Relaxed point defects in Pd2TaNi (I4/mmm)

Each is one defect in a periodic cell, named by the atoms that it adds and removes. Nearby atoms may have rearranged, and its site needn't be the most stable one. Unless it was free, the lattice is the bulk crystal's, which may come from another functional.

One Pd vacancy (Ni16Pd31Ta16), relaxed in r2SCAN:
63
Lattice="7.589 7.589 0 0 -7.589 7.8875 15.178 -15.178 15.7751" pbc="T T T"
Ta 1.899 -1.895 3.942
Ni 7.589 3.793 3.939
Pd 1.904 -3.804 5.912
Pd 5.701 -3.788 5.919
Pd 3.794 -1.897 5.916
Pd 7.589 -1.869 5.942
Pd 9.493 0.009 5.912
Pd 7.589 1.897 5.907
Pd 11.411 1.897 5.889
Ta 3.792 -7.591 7.89
Ni 5.693 -5.692 7.893
Ni 9.485 -5.692 7.893
Ta 7.589 -3.784 7.893
Ta 11.386 -3.793 7.89
Ni 9.486 -1.885 7.89
Pd 11.402 -5.692 9.848
Pd 3.794 -9.486 9.859
Pd 5.69 -7.591 9.859
Pd 9.488 -7.591 9.859
Pd 7.589 -5.692 9.859
Pd 13.352 -3.866 9.859
Pd 9.488 -3.793 9.859
Pd 15.178 -1.915 9.871
Ta 5.69 -9.488 11.829
Ta 9.488 -9.488 11.829
Ta 13.279 -9.484 11.829
Ni 7.589 -7.588 11.826
Ni 11.396 -7.588 11.829
Ni 15.178 -7.568 11.848
Ta 9.497 -5.692 11.826
Ta 13.34 -5.692 11.806
Ta 17.016 -5.692 11.806
Ni 11.396 -3.795 11.829
Ni 15.178 -3.816 11.848
Ni 18.96 -3.795 11.829
Pd 7.589 -13.281 13.812
Pd 9.477 -11.377 13.807
Pd 13.274 -11.393 13.799
Pd 11.383 -9.486 13.803
Pd 15.178 -9.514 13.829
Pd 13.29 -7.596 13.807
Pd 17.066 -7.596 13.807
Pd 18.945 -5.692 13.777
Ta 11.386 -15.18 15.777
Ta 15.178 -15.119 15.8
Ni 13.302 -13.281 15.759
Ta 15.178 -11.442 15.8
Ta 18.97 -11.382 15.777
Ni 13.281 -9.499 15.777
Ni 17.075 -9.499 15.777
Ni 20.87 -9.474 15.777
Ta 15.178 -7.6 15.78
Pd 11.383 -17.075 17.747
Pd 13.352 -15.106 17.747
Pd 17.004 -15.106 17.747
Pd 18.954 -13.281 17.735
Pd 17.004 -11.455 17.747
Pd 20.868 -11.382 17.747
Pd 15.178 -17.057 17.759
Ni 18.96 -15.177 19.717
Ta 20.859 -13.281 19.714
Pd 20.863 -15.169 21.687
Ni 17.054 -20.87 23.646
